Relaxed structures: Pnma CaTiO3(001) on Pbam Bi2Al4O9(010)

1 cell of CaTiO3(001) on 1 of Bi2Al4O9(010), with [100] along [001]; the film is strained by +4.3% and +1.0% in the plane and −1.9% along its normal. The learned potential PET-MAD placed the film on the substrate, for up to three pairs of terminations. DFT then relaxed up to 6 Å on each side of the interface, with the rest of the substrate held and the rest of the film rigid, and the same atoms of each slab alone.

The interface (20 Al, 10 Bi, 14 Ca, 87 O and 14 Ti atoms), relaxed in r2SCAN+rVV10:
145
Lattice="5.6766 0 0 0 7.6954 0 0 0 56" pbc="T T F"
Bi 5.572 1.95 7.575
O 1.671 2.85 7.822
O 4.438 3.17 8.749
Al 2.818 2.617 9.106
O 0.07 0.734 9.332
O 2.887 0.828 9.395
Al 1.49 7.62 10.261
Al 4.265 7.638 10.269
O 2.351 3.442 10.577
O 2.864 6.432 10.638
O 0.027 6.534 10.722
Bi 0.128 2.687 11.463
Al 2.767 4.877 11.478
O 1.446 0.922 11.815
O 4.269 0.934 11.806
O 4.231 4.781 12.505
O 1.386 4.856 12.596
Al 2.868 1.151 12.89
Bi 5.615 6.415 12.863
O 2.83 2.782 13.516
O 0 2.746 13.651
O 2.838 0 14.205
Al 1.477 3.848 14.205
Al 4.199 3.848 14.205
O 0 4.949 14.76
O 2.838 4.905 14.911
Bi 0 1.285 15.543
Al 2.838 6.551 15.519
O 1.421 2.874 15.875
O 4.256 2.874 15.875
O 1.421 6.722 16.586
O 4.256 6.722 16.586
Al 2.838 2.703 16.943
Bi 0 5.132 16.919
O 2.838 1.058 17.55
O 0 1.102 17.702
Al 1.477 0 18.256
Al 4.199 0 18.256
O 2.838 3.848 18.256
O 0 6.594 18.81
O 2.838 6.638 18.962
Bi 0 2.563 19.593
Al 2.838 4.992 19.569
O 1.421 0.974 19.926
O 4.256 0.974 19.926
O 1.421 4.821 20.637
O 4.256 4.821 20.637
Al 2.838 1.145 20.994
Bi 0 6.411 20.97
O 2.838 2.79 21.601
O 0 2.746 21.753
O 2.838 0 22.307
Al 1.477 3.848 22.307
Al 4.199 3.848 22.307
O 0.016 4.939 22.899
O 2.837 4.902 22.996
Al 2.873 6.535 23.602
Bi 5.622 1.303 23.68
O 1.4 2.848 23.944
O 4.228 2.915 24.027
O 1.461 6.747 24.674
O 4.272 6.733 24.685
Al 2.773 2.809 25.076
Bi 0.119 5.03 25.073
O 0.029 1.149 25.832
O 2.871 1.215 25.857
O 2.394 4.197 26.066
Al 1.498 0.029 26.229
Al 4.269 0.006 26.229
O 0.088 6.784 27.012
O 2.889 6.829 27.133
Al 2.819 5.051 27.538
O 4.419 4.53 28.019
O 1.703 4.833 28.891
Bi 5.575 5.872 28.978
O 3.52 2.581 30.836
O 3.542 6.701 30.878
Ca 2.296 4.628 31.209
O 5.413 4.665 31.329
Ca 2.196 0.809 31.726
Ti 4.977 2.767 31.767
O 5.483 0.815 31.886
Ti 5.004 6.591 31.874
O 1.397 2.974 32.729
O 1.378 6.349 32.734
O 4.217 2.991 33.382
O 4.234 6.349 33.456
O 2.601 0.816 33.969
Ti 2.362 2.754 34.305
Ca 5.601 4.636 34.324
Ti 2.348 6.582 34.332
Ca 4.929 0.839 34.494
O 2.301 4.668 34.746
O 0.801 2.446 35.408
O 0.797 6.901 35.413
O 3.65 2.438 35.911
O 3.628 6.904 35.932
O 5.136 4.67 36.593
Ca 2.115 0.822 36.914
Ti 5.251 2.747 36.98
Ca 2.71 4.67 37.048
Ti 5.25 6.595 36.982
O 5.366 0.823 37.368
O 1.227 3.046 38.07
O 1.226 6.295 38.069
O 4.065 3.047 38.523
O 4.065 6.295 38.522
O 2.529 0.823 39.225
Ca 5.548 4.67 39.544
Ti 2.413 2.746 39.612
Ti 2.411 6.595 39.613
Ca 4.954 0.823 39.679
O 2.297 4.671 39.999
O 0.761 2.447 40.702
O 0.762 6.895 40.7
O 3.599 2.447 41.155
O 3.6 6.895 41.153
O 5.136 4.67 41.856
Ca 2.115 0.822 42.176
Ti 5.251 2.747 42.243
Ti 5.25 6.595 42.244
Ca 2.71 4.67 42.311
O 5.366 0.823 42.63
O 1.227 3.046 43.333
O 1.226 6.295 43.332
O 4.066 3.062 43.792
O 4.065 6.281 43.791
O 2.572 0.823 44.495
Ca 5.589 4.67 44.791
Ca 4.969 0.823 44.934
Ti 2.502 2.75 44.894
Ti 2.5 6.595 44.895
O 2.258 4.671 45.251
O 0.671 2.495 45.865
O 0.672 6.846 45.864
O 3.506 2.554 46.452
O 3.506 6.791 46.451
Ti 5.608 2.707 47.494
Ca 2.707 4.672 47.499
O 5.102 4.673 47.461
Ti 5.609 6.636 47.494
Ca 2.635 0.825 47.733
O 5.084 0.824 47.869
O 1.419 2.808 48.404
O 1.42 6.534 48.402

The strained slab of Pnma CaTiO3(001) alone (14 Ca, 42 O and 14 Ti atoms), relaxed in r2SCAN+rVV10:
70
Lattice="5.6766 0 0 0 7.6954 0 0 0 30.72" pbc="T T F"
O 3.478 2.668 6.571
O 3.478 6.633 6.57
O 5.483 4.65 7.133
Ca 2.267 4.651 7.262
Ca 2.183 0.803 7.48
O 5.449 0.803 7.533
Ti 4.961 2.767 7.489
Ti 4.961 6.533 7.489
O 1.377 2.907 8.511
O 1.377 6.394 8.511
O 4.207 2.977 9.113
O 4.207 6.324 9.113
O 2.627 0.802 9.728
Ca 5.583 4.651 10.039
Ti 2.37 2.721 10.085
Ti 2.369 6.581 10.085
Ca 4.963 0.802 10.178
O 2.305 4.65 10.464
O 0.807 2.412 11.166
O 0.807 6.889 11.165
O 3.65 2.425 11.657
O 3.65 6.875 11.656
O 5.15 4.65 12.335
Ca 2.128 0.802 12.656
Ti 5.265 2.727 12.722
Ti 5.264 6.574 12.724
Ca 2.724 4.65 12.79
O 5.38 0.802 13.11
O 1.241 3.026 13.812
O 1.24 6.275 13.811
O 4.079 3.027 14.265
O 4.079 6.274 14.264
O 2.543 0.802 14.967
Ca 5.562 4.649 15.286
Ca 4.968 0.802 15.421
Ti 2.427 2.726 15.354
Ti 2.425 6.575 15.355
O 2.311 4.65 15.741
O 0.774 2.426 16.444
O 0.776 6.874 16.443
O 3.613 2.426 16.897
O 3.614 6.875 16.895
O 5.15 4.65 17.598
Ca 2.128 0.802 17.918
Ti 5.265 2.727 17.985
Ti 5.264 6.574 17.986
Ca 2.724 4.65 18.053
O 5.38 0.802 18.373
O 1.241 3.026 19.075
O 1.24 6.275 19.074
O 4.08 3.041 19.534
O 4.079 6.26 19.533
O 2.586 0.803 20.237
Ca 5.603 4.649 20.534
Ti 2.515 2.729 20.636
Ti 2.514 6.574 20.637
Ca 4.983 0.803 20.676
O 2.272 4.651 20.993
O 0.685 2.475 21.607
O 0.686 6.825 21.606
O 3.52 2.534 22.194
O 3.52 6.771 22.193
Ti 5.622 2.686 23.236
Ca 2.721 4.652 23.242
O 5.116 4.653 23.204
Ti 5.622 6.616 23.236
Ca 2.649 0.805 23.475
O 5.098 0.804 23.611
O 1.433 2.788 24.146
O 1.434 6.514 24.145
